Relaxed structures from a DFT study of these cases:
- an O vacancy with added NH near the interface of amorphous HfO2 on amorphous In2O3
- an O vacancy near the interface of amorphous HfO2 on amorphous In2O3

They can include metastable forms and reference structures, such as a clean host or a free molecule. Learned potentials proposed many of the starting structures, and made any amorphous part.

A periodic cell (HHf40In52NO157), relaxed in r2SCAN:
251
Lattice="11 0 0 0 11 0 0 0 26.2338" pbc="T T T"
O 10.88 9.497 0.014
Hf 7.718 8.147 0.212
Hf 5.591 5.481 0.334
O 9.527 7.15 0.261
O 5.84 9.471 0.261
O 10.995 4.585 0.415
O 3.903 6.451 0.529
In 9.839 0.242 0.631
O 1.068 0.837 0.574
In 1.816 5.704 0.556
O 7.733 0.88 0.749
O 2.724 3.685 0.997
O 2.793 9.675 1.117
In 5.731 0.345 1.394
In 0.766 2.92 1.424
In 4.321 8.293 1.414
O 3.783 1.274 1.597
O 6.513 7.185 1.648
O 8.667 9.339 1.67
O 9.909 1.991 1.893
In 10.724 8.32 1.895
In 7.929 2.863 2.046
O 5.582 4.604 2.112
O 1.509 7.237 2.076
In 2.124 0.149 2.452
O 6.1 2.017 2.647
In 4.189 3.067 2.704
O 1.015 4.745 2.907
O 8.255 4.715 3.042
O 0.201 10.179 3.066
O 5.627 10.158 3.225
O 1.374 1.948 3.295
In 7.488 9.164 3.335
O 4.257 7.489 3.389
In 6.497 5.931 3.459
In 10.155 5.329 3.621
O 10.027 7.452 3.742
In 2.361 6.426 3.782
In 10.29 1.415 3.915
O 8.25 1.977 4.09
O 3.502 4.501 4.182
O 7.156 7.566 4.511
O 2.68 10.544 4.499
In 6.34 0.933 4.568
O 4.345 1.981 4.652
In 1.573 3.595 4.671
O 10.427 3.406 4.767
In 4.233 9.029 4.848
O 7.893 10.412 4.946
In 0.792 9.57 5.033
O 2.239 8.028 5.275
O 6.415 4.987 5.416
In 8.297 3.566 5.507
O 1.268 5.576 5.568
O 10.714 0.451 5.692
O 9.229 5.478 5.677
In 8.956 7.507 5.654
In 4.799 3.691 5.821
In 3.2 0.848 6.134
O 6.692 2.364 6.222
O 5.098 10.664 6.166
O 1.834 2.537 6.444
O 10.369 8.875 6.471
O 4.619 7.883 6.629
In 8.993 10.533 6.667
In 10.757 4.921 7.02
In 2.624 6.706 6.986
O 4.177 5.168 7.241
In 6.02 6.307 7.152
O 7.583 7.867 7.195
O 9.633 3.082 7.422
In 0.326 1.568 7.532
O 4.211 2.306 7.471
O 1.882 10.869 7.602
In 6.004 1.332 7.874
In 5.726 9.294 7.869
O 1.572 4.997 8.132
O 7.405 10.731 8.089
O 10.093 6.449 8.304
O 10.123 0.083 8.396
In 2.965 3.581 8.544
O 7.285 5.114 8.591
O 1.705 7.674 8.571
In 0.378 9.247 8.571
O 4.706 10.911 9.011
In 8.276 7.135 9.086
O 5.926 7.598 9.098
In 8.7 3.462 9.336
O 1.504 2.135 9.363
In 2.659 0.316 9.597
O 6.631 2.34 9.601
In 0.716 6.043 9.712
O 9.566 8.836 9.686
O 10.455 4.337 9.967
In 8.628 10.78 9.997
O 4.042 4.141 10.191
In 6.035 4.434 10.172
O 1.349 9.951 10.431
O 9.336 1.779 10.631
In 5.575 0.765 10.856
O 6.663 9.94 10.864
In 0.351 2.861 11.09
In 5.65 7.941 11.145
O 7.927 7.278 11.176
O 3.6 1.086 11.343
O 7.838 4.236 11.29
O 3.546 7.389 11.26
O 0.474 7.131 11.447
O 1.67 4.7 11.529
O 5.732 5.848 11.725
In 9.708 8.244 11.8
In 1.996 8.594 11.872
In 3.653 5.38 11.968
O 9.043 10.257 12.052
In 8.291 2.57 12.43
O 6.766 1.142 12.454
In 7.674 5.843 12.73
O 0.957 1.587 12.754
O 10.226 3.677 12.868
In 0.235 5.495 12.95
In 3.03 2.219 13.023
O 4.438 3.683 13.137
O 5.822 8.545 13.172
In 7.192 10.114 13.17
O 0.222 9.053 13.286
O 9.51 6.781 13.4
In 10.459 10.986 13.359
O 3.131 9.106 13.549
O 9.282 1.592 14.034
H 6.543 1.007 14.205
O 7.171 3.44 14.154
O 1.58 3.961 14.236
O 3.993 6.083 14.178
O 3.615 1.038 14.622
Hf 0.119 2.668 14.617
O 6.774 5.974 14.593
O 0.8 6.463 14.726
Hf 4.497 8.095 14.721
O 8.757 9.265 14.657
Hf 5.393 4.325 14.822
In 2.224 10.444 14.827
N 6.774 0.412 15.024
Hf 10.451 8.027 15.127
O 0.488 0.559 15.154
Hf 2.427 5.518 15.536
Hf 7.954 2.279 15.665
O 9.68 3.682 15.66
O 1.193 8.847 15.732
O 6.152 8.422 15.823
O 3.581 3.87 15.946
O 3.833 9.778 16.109
Hf 4.886 0.626 16.209
O 5.905 2.672 16.299
O 9.257 6.575 16.281
O 3.325 7.205 16.336
Hf 7.155 6.857 16.433
Hf 8.067 10.108 16.422
O 9.111 0.859 16.593
O 0.875 2.465 16.619
O 5.684 5.408 16.711
O 10.04 9.442 16.887
Hf 9.407 4.787 17.309
Hf 0.071 0.774 17.411
O 1.718 5.085 17.378
Hf 2.268 8.55 17.399
O 6.256 10.735 17.445
O 8.052 3.285 17.514
O 3.644 1.221 17.67
Hf 2.558 3.143 17.665
O 7.837 8.418 17.722
O 1.516 10.441 17.883
Hf 6.23 4.035 18.005
O 0.649 7.521 18.145
O 7.648 5.666 18.241
O 4.388 3.504 18.565
O 10.604 4.484 18.814
Hf 9.896 8.656 18.785
O 8.477 10.408 18.823
O 10.065 1.582 19.044
O 1.477 1.694 18.972
Hf 6.575 9.702 19.103
O 3.172 9.071 19.21
Hf 2.916 0.182 19.379
Hf 1.207 5.853 19.382
O 5.849 7.865 19.37
O 3.149 6.298 19.573
O 2.123 3.916 19.65
O 9.063 7.219 19.895
O 4.971 10.755 19.892
Hf 0.231 2.947 20.144
O 6.143 4.486 20.094
Hf 7.152 6.423 20.216
O 10.505 9.905 20.236
Hf 8.938 0.611 20.433
Hf 4.091 3.689 20.535
Hf 4.035 7.694 20.511
O 7.207 1.808 20.599
O 0.526 7.416 20.676
O 3.666 1.722 20.79
O 7.182 10.247 21.059
O 0.287 4.92 21.205
O 1.927 10.767 21.221
O 8.437 5.146 21.288
O 9.579 2.499 21.354
Hf 5.623 0.787 21.53
O 5.488 6.671 21.51
Hf 0.85 9.109 21.726
Hf 7.455 3.5 21.831
Hf 9.907 6.54 21.84
O 1.088 2.477 22.005
O 3.197 4.736 21.994
O 7.809 7.602 21.994
O 2.798 8.077 22.049
O 5.376 2.862 22.153
O 9.335 0.125 22.376
O 10.02 8.533 22.64
O 4.264 10.933 22.73
Hf 2.472 1.069 22.829
Hf 8.05 9.565 22.882
Hf 1.319 4.45 23.034
O 6.468 4.789 23.202
O 0.649 6.463 23.232
Hf 10.235 1.792 23.292
Hf 6.499 6.807 23.38
O 6.793 0.323 23.524
O 8.209 2.777 23.517
Hf 4.448 4.404 23.622
O 6.168 8.836 23.641
O 0.817 0.605 23.835
O 2.999 2.827 23.823
O 1.166 9.045 23.817
O 9.209 6.286 23.894
O 10.755 3.66 24.018
O 4.572 6.44 23.969
Hf 2.637 7.318 24.005
O 2.505 5.235 24.522
Hf 5.039 10.309 24.535
Hf 10.483 7.875 24.681
O 8.59 9.016 24.799
O 3.146 0.43 24.87
O 3.538 8.915 24.915
O 9.364 1.124 25.026
Hf 7.439 1.773 25.105
In 9.404 4.763 25.339
O 6.899 6.558 25.421
O 4.99 3.883 25.514
O 5.492 1.131 25.589
O 1.295 7.394 25.612
Hf 1.79 10.085 25.561
In 3.548 2.243 25.881
O 7.84 3.607 26.193

A periodic cell (HHf40In52NO157, charge +1, net moment 1 μB), relaxed in r2SCAN:
251
Lattice="11 0 0 0 11 0 0 0 26.2338" pbc="T T T"
Hf 7.709 8.149 0.201
Hf 5.659 5.434 0.318
O 9.52 7.176 0.271
O 5.818 9.472 0.277
O 10.954 4.592 0.413
In 1.821 5.672 0.488
O 3.941 6.39 0.5
O 1.036 0.846 0.575
In 9.803 0.242 0.655
O 7.693 0.914 0.76
O 2.687 3.676 0.991
O 2.764 9.678 1.117
In 4.269 8.262 1.32
In 5.691 0.345 1.405
In 0.723 2.916 1.406
O 3.747 1.279 1.601
O 6.537 7.145 1.607
O 8.656 9.39 1.635
O 9.869 2.005 1.922
In 10.741 8.315 1.853
In 7.88 2.872 2.042
O 1.527 7.203 2.018
O 5.593 4.582 2.11
In 2.093 0.154 2.453
O 6.072 2.004 2.67
In 4.182 3.068 2.686
O 0.957 4.714 2.896
O 0.201 10.145 3.043
O 8.175 4.689 3.17
O 5.604 10.182 3.249
O 1.313 1.942 3.297
O 4.303 7.458 3.34
In 7.489 9.236 3.298
In 6.318 6.031 3.451
In 10.117 5.357 3.569
In 2.371 6.415 3.715
O 9.995 7.461 3.68
In 10.252 1.473 3.962
O 8.219 1.995 4.099
O 3.494 4.521 4.137
O 7.098 7.642 4.462
O 2.67 10.562 4.5
In 6.315 0.949 4.601
In 1.586 3.584 4.625
O 4.314 2.011 4.655
In 4.244 9.046 4.793
O 10.405 3.462 4.876
O 7.894 10.435 4.944
In 0.779 9.572 5.008
O 2.25 8.036 5.18
In 8.137 3.723 5.317
O 6.324 5.073 5.401
O 1.291 5.595 5.499
In 8.89 7.567 5.567
O 10.707 0.459 5.7
O 9.19 5.549 5.66
In 4.759 3.708 5.826
In 3.199 0.864 6.136
O 5.093 10.687 6.143
O 6.673 2.441 6.23
O 1.835 2.555 6.418
O 10.341 8.863 6.443
O 4.588 7.918 6.614
In 8.983 10.546 6.671
In 10.778 4.84 6.818
In 2.617 6.719 6.883
O 4.123 5.199 7.208
In 5.964 6.341 7.186
O 7.56 7.902 7.156
In 0.325 1.601 7.542
O 4.206 2.327 7.488
O 9.794 3.134 7.626
O 1.881 10.892 7.602
In 5.688 9.368 7.839
In 6.037 1.425 7.937
O 1.506 4.984 8.08
O 7.405 10.773 8.105
O 10.118 0.093 8.394
O 1.559 7.681 8.375
In 2.954 3.624 8.545
O 9.829 6.004 8.46
In 0.427 9.379 8.525
O 7.207 5.164 8.608
O 4.709 10.936 9.014
In 8.191 7.237 9.059
O 5.93 7.7 9.1
O 1.523 2.137 9.346
In 9.036 4.015 9.376
In 0.649 6.159 9.535
In 2.701 0.341 9.601
O 9.618 8.811 9.635
O 6.508 2.278 9.755
In 8.637 10.819 10.007
O 4.071 4.306 10.101
In 6.089 4.337 10.194
O 1.431 9.906 10.378
O 10.733 4.497 10.499
O 9.45 1.81 10.562
In 5.501 0.802 10.941
O 6.631 10.011 10.934
In 0.444 2.627 11.141
O 7.951 7.322 11.161
In 5.673 7.946 11.166
O 7.957 4.243 11.267
O 3.588 7.343 11.279
O 3.532 1.158 11.377
O 0.607 7.04 11.38
O 5.812 5.824 11.719
In 9.786 8.228 11.721
O 1.977 4.161 11.9
In 2.042 8.574 11.866
In 3.746 5.344 11.973
O 9.012 10.226 12.079
In 8.475 2.491 12.315
O 6.753 1.236 12.536
In 0.288 5.308 12.696
In 7.714 5.862 12.7
O 0.905 1.426 12.872
O 10.254 3.548 12.969
In 2.92 2.391 13.053
O 4.543 3.66 13.166
O 5.87 8.505 13.199
O 0.259 8.975 13.173
In 7.118 10.191 13.177
O 9.595 6.707 13.288
H 6.55 2.457 13.535
O 3.156 9.118 13.533
In 10.341 10.807 13.586
O 7.027 3.218 14.008
O 9.197 1.499 14.07
O 4.089 6.053 14.221
O 1.585 3.808 14.439
O 0.961 6.374 14.421
O 3.591 1.082 14.598
O 6.983 5.759 14.642
Hf 0.093 2.567 14.691
Hf 4.495 8.102 14.751
O 9.024 9.252 14.79
In 2.216 10.457 14.787
Hf 5.365 4.358 14.863
Hf 10.552 7.768 14.944
N 6.848 0.294 15.078
O 0.476 0.498 15.265
Hf 2.433 5.476 15.518
O 9.571 3.621 15.63
Hf 7.954 2.206 15.712
O 1.116 8.787 15.69
O 6.172 8.304 15.815
O 3.628 3.891 15.981
Hf 4.863 0.673 16.145
O 3.844 9.78 16.058
O 9.387 6.502 16.232
O 5.918 2.673 16.278
O 3.293 7.21 16.302
Hf 7.245 6.819 16.435
Hf 8.247 10.088 16.521
O 9.124 0.919 16.66
O 0.799 2.468 16.708
O 5.71 5.445 16.743
O 10.198 9.751 17.225
Hf 9.419 4.714 17.307
O 1.684 5.086 17.345
O 6.291 10.701 17.331
Hf 2.26 8.562 17.365
Hf 0.08 0.705 17.513
O 3.657 1.246 17.627
O 8.031 3.246 17.558
Hf 2.53 3.119 17.666
O 8 8.38 17.682
O 1.663 10.465 17.836
Hf 6.229 4.041 18.02
O 0.676 7.517 18.136
O 7.71 5.651 18.232
O 4.382 3.502 18.562
O 10.601 4.471 18.828
Hf 10 8.635 18.896
O 8.39 10.427 18.896
O 1.484 1.654 19.018
O 10.055 1.575 19.105
Hf 6.529 9.734 19.078
O 3.227 9.05 19.176
O 5.88 7.871 19.343
Hf 2.942 0.175 19.371
Hf 1.203 5.841 19.364
O 2.107 3.903 19.626
O 3.149 6.257 19.573
O 4.99 10.838 19.83
O 9.044 7.219 19.94
O 6.144 4.5 20.086
Hf 0.22 2.939 20.162
Hf 7.159 6.431 20.214
O 10.517 9.959 20.288
Hf 8.897 0.631 20.469
Hf 4.085 3.703 20.525
Hf 4.031 7.673 20.487
O 7.192 1.835 20.627
O 0.482 7.468 20.612
O 3.663 1.737 20.801
O 7.107 10.254 21.092
O 0.29 4.939 21.195
O 1.96 10.75 21.212
O 8.43 5.156 21.31
O 9.561 2.524 21.393
Hf 5.605 0.814 21.531
O 5.485 6.674 21.484
Hf 0.862 9.118 21.741
Hf 9.899 6.55 21.845
Hf 7.452 3.519 21.861
O 1.082 2.482 22.005
O 3.181 4.739 21.987
O 7.793 7.611 22.017
O 2.792 8.076 22.018
O 5.365 2.887 22.162
O 9.289 0.145 22.408
O 10.014 8.545 22.642
O 4.261 10.934 22.727
Hf 2.463 1.074 22.818
Hf 8.026 9.57 22.888
Hf 1.313 4.458 23.019
O 6.451 4.81 23.213
O 0.679 6.494 23.183
Hf 10.22 1.799 23.315
Hf 6.452 6.831 23.366
O 6.78 0.352 23.563
O 8.201 2.83 23.567
Hf 4.435 4.404 23.615
O 6.147 8.855 23.657
O 0.8 0.602 23.818
O 2.985 2.831 23.815
O 1.173 9.056 23.814
O 9.253 6.287 23.903
O 4.532 6.452 23.924
O 10.761 3.666 24.02
Hf 2.62 7.325 23.986
O 2.485 5.237 24.522
Hf 5.019 10.324 24.541
Hf 10.471 7.888 24.677
O 8.581 9.026 24.797
O 3.125 0.435 24.858
O 3.526 8.911 24.937
O 9.345 1.16 25.06
Hf 7.404 1.778 25.111
In 9.377 4.741 25.316
O 6.901 6.572 25.385
O 4.975 3.868 25.499
O 5.456 1.133 25.609
O 1.278 7.39 25.597
Hf 1.77 10.099 25.556
In 3.52 2.247 25.874
O 7.764 3.676 26.225
O 10.867 9.512 26.23

A periodic cell (HHf40In52NO157, charge +2), relaxed in r2SCAN:
251
Lattice="11 0 0 0 11 0 0 0 26.2338" pbc="T T T"
O 7.74 3.714 0.01
Hf 7.694 8.136 0.213
Hf 5.743 5.386 0.335
O 9.524 7.175 0.26
O 5.794 9.425 0.308
O 10.962 4.588 0.423
In 1.848 5.651 0.457
O 4 6.332 0.479
O 1.016 0.857 0.573
In 9.783 0.245 0.658
O 7.683 0.927 0.758
O 2.69 3.663 0.99
O 2.726 9.702 1.093
In 4.161 8.228 1.261
In 5.693 0.31 1.427
In 0.722 2.913 1.412
O 3.755 1.27 1.614
O 6.652 7.023 1.601
O 8.648 9.389 1.637
In 10.766 8.296 1.835
O 9.858 2.001 1.948
O 1.591 7.204 1.983
In 7.867 2.857 2.072
O 5.628 4.523 2.129
In 2.088 0.154 2.456
O 6.09 1.952 2.714
In 4.21 3.036 2.714
O 0.974 4.718 2.914
O 0.209 10.127 3.037
O 8.198 4.65 3.207
O 1.317 1.941 3.305
O 4.322 7.449 3.295
In 7.499 9.217 3.31
O 5.626 10.175 3.293
In 6.364 5.981 3.459
In 10.126 5.339 3.585
In 2.399 6.389 3.696
O 10.035 7.45 3.681
In 10.263 1.474 3.979
O 8.226 1.977 4.172
O 3.527 4.489 4.155
O 7.116 7.61 4.464
O 2.677 10.556 4.503
In 1.616 3.574 4.636
In 6.34 0.918 4.665
O 4.357 1.982 4.706
In 4.258 9.022 4.768
O 10.438 3.452 4.914
In 0.79 9.548 4.993
O 7.904 10.387 4.987
O 2.272 8.019 5.158
In 8.165 3.688 5.399
O 6.355 5.023 5.428
O 1.33 5.586 5.507
In 8.909 7.567 5.567
O 10.729 0.455 5.712
O 9.206 5.546 5.677
In 4.799 3.659 5.877
In 3.226 0.832 6.156
O 5.089 10.631 6.166
O 6.709 2.387 6.364
O 1.889 2.556 6.442
O 10.358 8.863 6.454
O 4.6 7.872 6.605
In 9 10.553 6.693
In 10.809 4.848 6.812
In 2.649 6.71 6.87
O 4.143 5.162 7.227
In 5.984 6.311 7.185
O 7.562 7.878 7.153
In 0.347 1.612 7.532
O 4.236 2.269 7.569
O 9.808 3.153 7.645
O 1.905 10.89 7.621
In 5.677 9.351 7.828
In 6.055 1.411 8.118
O 1.518 4.985 8.089
O 7.425 10.749 8.178
O 10.145 0.111 8.403
O 1.591 7.687 8.364
In 2.962 3.615 8.539
O 9.84 6.035 8.469
In 0.457 9.386 8.511
O 7.195 5.115 8.633
In 8.194 7.267 9.06
O 5.953 7.707 9.108
O 4.741 10.873 9.119
O 1.528 2.133 9.353
In 9.06 4.11 9.36
In 0.681 6.182 9.528
In 2.722 0.346 9.606
O 9.639 8.821 9.627
O 6.489 2.137 10.046
In 8.682 10.828 10.012
O 4.085 4.261 10.111
In 6.098 4.268 10.236
O 1.438 9.91 10.387
O 10.754 4.522 10.5
O 9.447 1.776 10.633
In 0.445 2.645 11.123
O 6.613 9.979 11.132
In 5.435 0.667 11.179
O 7.963 7.335 11.163
In 5.647 7.9 11.158
O 7.987 4.256 11.265
O 3.578 7.319 11.255
O 3.485 1.137 11.434
O 0.636 7.047 11.384
O 5.818 5.787 11.711
In 9.828 8.214 11.694
O 1.982 4.162 11.901
In 2.068 8.583 11.865
In 3.752 5.327 11.964
O 9.035 10.205 12.063
In 8.486 2.535 12.339
In 0.298 5.321 12.691
In 7.7 5.887 12.712
O 0.886 1.444 12.852
O 6.564 1.141 13.037
O 10.267 3.574 12.963
In 2.898 2.425 13.07
O 4.561 3.646 13.173
O 5.897 8.283 13.221
O 0.27 8.993 13.183
O 9.597 6.727 13.279
In 7.249 9.856 13.273
H 6.524 2.602 13.548
O 3.198 9.122 13.526
In 10.409 10.877 13.472
O 9.216 1.519 14.027
O 7.078 3.347 13.951
O 4.068 6.052 14.217
O 1.581 3.823 14.435
O 0.944 6.389 14.423
N 6.62 0.527 14.52
O 3.504 1.094 14.59
Hf 0.086 2.58 14.686
O 6.971 5.812 14.658
O 8.928 9.23 14.747
Hf 4.497 8.096 14.775
In 2.198 10.437 14.787
Hf 5.355 4.406 14.863
Hf 10.553 7.776 14.935
O 0.452 0.497 15.242
Hf 2.418 5.486 15.522
Hf 7.947 2.234 15.647
O 9.543 3.629 15.597
O 1.118 8.785 15.692
O 6.198 8.354 15.82
O 3.624 3.914 15.976
Hf 4.841 0.705 16.068
O 3.844 9.789 16.055
O 5.915 2.691 16.208
O 9.382 6.511 16.222
O 3.299 7.214 16.306
Hf 7.242 6.83 16.444
Hf 8.275 10.037 16.541
O 9.072 0.898 16.567
O 0.767 2.481 16.694
O 5.698 5.465 16.753
O 10.184 9.742 17.213
O 6.369 10.774 17.157
Hf 9.405 4.715 17.295
O 1.661 5.093 17.333
Hf 2.271 8.573 17.376
Hf 0.058 0.714 17.489
O 8.012 3.244 17.52
O 3.622 1.257 17.556
Hf 2.522 3.127 17.654
O 8.018 8.376 17.695
O 1.627 10.468 17.84
Hf 6.222 4.045 18.015
O 0.68 7.527 18.119
O 7.712 5.653 18.223
O 4.38 3.477 18.55
O 10.586 4.479 18.811
Hf 10.024 8.619 18.915
O 8.352 10.474 18.854
O 1.47 1.675 18.991
Hf 6.49 9.808 19.017
O 10.036 1.587 19.071
O 3.264 9.101 19.152
O 5.888 7.939 19.333
Hf 2.929 0.211 19.353
Hf 1.194 5.85 19.355
O 3.129 6.312 19.528
O 2.105 3.921 19.608
O 5 10.949 19.748
O 9.036 7.231 19.938
Hf 0.205 2.951 20.147
O 6.126 4.523 20.064
Hf 7.146 6.461 20.205
O 10.486 9.98 20.279
Hf 8.877 0.647 20.452
Hf 4.081 3.711 20.518
Hf 4.023 7.704 20.473
O 7.183 1.861 20.62
O 0.456 7.503 20.579
O 3.633 1.752 20.806
O 7.079 10.268 21.054
O 0.279 4.952 21.172
O 1.941 10.766 21.184
O 8.415 5.172 21.292
O 9.554 2.529 21.376
O 5.469 6.697 21.446
Hf 5.597 0.836 21.522
Hf 0.845 9.14 21.736
Hf 9.887 6.56 21.843
Hf 7.439 3.541 21.86
O 1.069 2.497 21.988
O 3.17 4.752 21.964
O 7.776 7.618 22.013
O 2.77 8.109 21.989
O 5.355 2.899 22.146
O 9.262 0.16 22.396
O 9.998 8.556 22.63
O 4.248 10.936 22.705
Hf 2.455 1.094 22.8
Hf 8.008 9.581 22.879
Hf 1.304 4.464 23.001
O 0.689 6.51 23.141
O 6.425 4.836 23.186
Hf 10.202 1.812 23.309
Hf 6.411 6.857 23.353
O 6.759 0.377 23.549
O 8.185 2.849 23.565
Hf 4.415 4.423 23.613
O 6.122 8.881 23.631
O 0.787 0.614 23.802
O 2.974 2.844 23.8
O 1.156 9.071 23.806
O 9.274 6.286 23.898
O 4.491 6.48 23.865
O 10.752 3.678 24.01
Hf 2.591 7.34 23.962
O 2.477 5.243 24.507
Hf 4.997 10.332 24.531
Hf 10.454 7.9 24.672
O 3.116 0.458 24.838
O 8.556 9.02 24.783
O 3.502 8.921 24.939
O 9.327 1.177 25.058
Hf 7.384 1.793 25.111
In 9.385 4.757 25.331
O 6.879 6.588 25.35
O 4.997 3.852 25.475
Hf 1.741 10.138 25.535
O 5.452 1.106 25.627
O 1.261 7.373 25.58
In 3.533 2.252 25.875
O 10.852 9.519 26.221

A periodic cell (HHf40In52NO157, charge +2), relaxed in r2SCAN:
251
Lattice="11 0 0 0 11 0 0 0 26.2338" pbc="T T T"
Hf 7.705 8.167 0.202
O 5.825 9.492 0.24
Hf 5.591 5.478 0.311
O 9.516 7.2 0.281
O 10.946 4.585 0.398
In 1.795 5.681 0.515
O 3.892 6.438 0.516
O 1.048 0.848 0.558
In 9.809 0.242 0.652
O 7.695 0.904 0.749
O 2.68 3.681 0.99
O 2.775 9.676 1.119
In 5.689 0.355 1.383
In 0.717 2.918 1.407
In 4.311 8.291 1.365
O 3.744 1.281 1.586
O 6.476 7.207 1.614
O 8.647 9.394 1.645
O 9.865 1.999 1.919
In 10.715 8.325 1.866
In 7.876 2.872 2.034
O 1.483 7.203 2.041
O 5.572 4.607 2.092
In 2.089 0.154 2.453
O 6.061 2.015 2.657
In 4.173 3.077 2.677
O 0.929 4.707 2.895
O 0.185 10.157 3.042
O 8.158 4.695 3.166
O 5.577 10.175 3.22
O 1.301 1.938 3.299
In 7.465 9.238 3.301
In 6.295 6.038 3.449
O 4.28 7.454 3.372
In 10.1 5.364 3.582
In 2.348 6.419 3.728
O 9.98 7.47 3.702
In 10.236 1.47 3.962
O 8.201 1.996 4.094
O 3.472 4.517 4.135
O 7.08 7.64 4.465
O 2.644 10.559 4.501
In 6.29 0.951 4.596
In 1.568 3.581 4.626
O 4.299 2.008 4.653
In 4.215 9.043 4.814
O 10.385 3.456 4.895
In 0.749 9.569 5.01
O 7.857 10.438 4.952
O 2.222 8.037 5.202
In 8.103 3.724 5.306
O 6.297 5.068 5.396
O 1.265 5.589 5.504
In 8.868 7.565 5.576
O 10.672 0.456 5.707
O 9.163 5.544 5.675
In 4.732 3.703 5.831
In 3.176 0.862 6.133
O 5.061 10.675 6.143
O 6.649 2.435 6.24
O 1.813 2.555 6.427
O 10.312 8.869 6.461
O 4.561 7.911 6.64
In 8.945 10.55 6.681
In 10.751 4.817 6.82
In 2.588 6.713 6.896
O 4.098 5.191 7.212
In 5.942 6.336 7.179
O 7.537 7.894 7.16
In 0.296 1.589 7.538
O 4.176 2.317 7.503
O 1.849 10.891 7.601
O 9.776 3.125 7.668
In 5.659 9.361 7.85
In 6.013 1.428 7.957
O 1.476 4.979 8.084
O 7.37 10.77 8.121
O 10.082 0.092 8.418
O 1.525 7.675 8.392
O 9.793 5.982 8.492
In 0.389 9.375 8.524
In 2.912 3.608 8.551
O 7.175 5.157 8.607
O 4.68 10.919 9.03
In 8.159 7.233 9.07
O 5.94 7.707 9.128
O 1.46 2.13 9.368
In 9.003 4.031 9.394
In 0.618 6.146 9.539
In 2.666 0.344 9.588
O 9.587 8.797 9.666
O 6.433 2.276 9.798
In 8.598 10.797 10.033
O 4.037 4.345 10.089
In 6.056 4.352 10.188
O 1.384 9.922 10.379
O 10.734 4.462 10.525
O 9.296 1.771 10.66
In 5.463 0.766 10.953
O 6.633 10.024 10.966
In 0.276 2.53 11.129
O 7.924 7.275 11.195
O 3.63 7.438 11.219
In 5.731 7.965 11.201
O 7.921 4.245 11.267
O 3.496 1.183 11.354
O 0.611 7.011 11.393
In 9.76 8.191 11.738
O 5.776 5.797 11.772
In 2.025 8.579 11.831
O 2.039 4.205 11.936
In 3.7 5.46 11.89
O 8.959 10.175 12.133
In 8.279 2.525 12.428
O 6.562 1.244 12.685
In 0.265 5.252 12.686
O 0.842 1.375 12.825
In 7.705 5.804 12.765
In 2.819 2.415 12.982
H 5.401 2.64 13.035
O 10.227 3.49 12.975
O 4.747 3.364 13.195
O 0.26 8.959 13.171
O 9.591 6.663 13.296
O 5.9 8.557 13.26
In 7.101 10.248 13.252
O 3.144 9.023 13.532
In 10.339 10.81 13.548
O 9.104 1.447 14.069
O 4.08 5.92 14.13
O 7.265 3.573 14.162
O 1.602 3.724 14.408
O 0.957 6.31 14.414
O 3.494 1.062 14.473
Hf 0.073 2.527 14.708
O 6.861 6.09 14.653
Hf 4.53 8.058 14.749
In 2.175 10.38 14.722
Hf 5.5 4.438 14.899
Hf 10.571 7.727 14.925
O 9.084 9.254 14.867
O 0.49 0.465 15.233
N 6.836 0.265 15.412
Hf 2.451 5.413 15.475
Hf 7.943 2.286 15.677
O 9.674 3.664 15.676
O 1.098 8.75 15.728
O 3.672 3.853 15.946
Hf 4.728 0.844 16.009
O 6.008 8.319 16.044
O 3.813 9.808 16.016
O 5.922 2.703 16.246
O 3.304 7.166 16.224
O 9.393 6.563 16.281
Hf 7.236 6.916 16.512
O 9.289 1.041 16.596
Hf 8.462 10.192 16.589
O 0.907 2.452 16.672
O 5.752 5.431 16.751
O 6.395 10.847 16.864
Hf 9.438 4.753 17.32
O 1.754 5.079 17.337
Hf 2.374 8.585 17.327
O 10.281 9.823 17.399
Hf 0.172 0.749 17.535
O 8.046 3.275 17.546
O 3.643 1.255 17.567
Hf 2.572 3.144 17.666
O 8.031 8.505 17.755
O 1.722 10.45 17.868
Hf 6.264 4.049 18.056
O 0.81 7.495 18.132
O 7.709 5.688 18.257
O 4.431 3.458 18.576
O 8.191 10.795 18.739
O 10.657 4.486 18.804
Hf 10.177 8.52 18.941
O 1.543 1.677 19.016
Hf 6.546 9.768 19.013
O 10.126 1.59 19.11
O 3.354 9.059 19.154
Hf 2.982 0.182 19.364
Hf 1.283 5.833 19.363
O 5.947 7.902 19.388
O 2.156 3.913 19.634
O 3.225 6.255 19.579
O 5.075 10.981 19.648
O 9.092 7.186 19.941
O 6.162 4.512 20.105
Hf 0.258 2.958 20.169
Hf 7.187 6.442 20.248
O 10.427 9.935 20.291
Hf 8.91 0.661 20.42
Hf 4.118 3.703 20.54
Hf 4.072 7.679 20.518
O 0.506 7.512 20.579
O 7.208 1.848 20.655
O 3.681 1.725 20.812
O 7.106 10.183 20.993
O 0.329 4.955 21.181
O 1.955 10.739 21.166
O 8.461 5.145 21.324
O 9.586 2.525 21.378
Hf 5.623 0.817 21.502
O 5.506 6.674 21.513
Hf 0.869 9.136 21.773
Hf 7.471 3.52 21.881
Hf 9.925 6.54 21.858
O 1.116 2.488 21.988
O 3.208 4.744 21.991
O 7.821 7.592 22.017
O 2.792 8.073 22.019
O 5.378 2.875 22.166
O 9.261 0.149 22.378
O 10.024 8.541 22.649
O 4.263 10.894 22.664
Hf 2.487 1.072 22.795
Hf 8.03 9.566 22.857
Hf 1.336 4.45 23.023
O 6.464 4.801 23.223
O 0.688 6.488 23.175
Hf 10.227 1.775 23.296
Hf 6.487 6.823 23.395
O 6.766 0.348 23.485
O 8.23 2.828 23.572
Hf 4.448 4.401 23.627
O 6.149 8.847 23.623
O 0.807 0.567 23.749
O 2.99 2.826 23.81
O 1.183 9.04 23.823
O 9.253 6.277 23.908
O 10.781 3.643 24.002
O 4.563 6.44 23.97
Hf 2.631 7.316 24.001
O 2.496 5.234 24.521
Hf 5.021 10.316 24.507
Hf 10.468 7.887 24.691
O 3.13 0.43 24.822
O 8.56 9.015 24.774
O 3.533 8.914 24.922
O 9.352 1.119 25.034
Hf 7.417 1.765 25.106
In 9.379 4.7 25.287
O 6.911 6.562 25.414
O 4.965 3.875 25.517
O 5.464 1.131 25.57
O 1.278 7.381 25.597
Hf 1.787 10.091 25.563
In 3.512 2.242 25.869
O 7.797 3.617 26.204
O 10.871 9.515 26.222
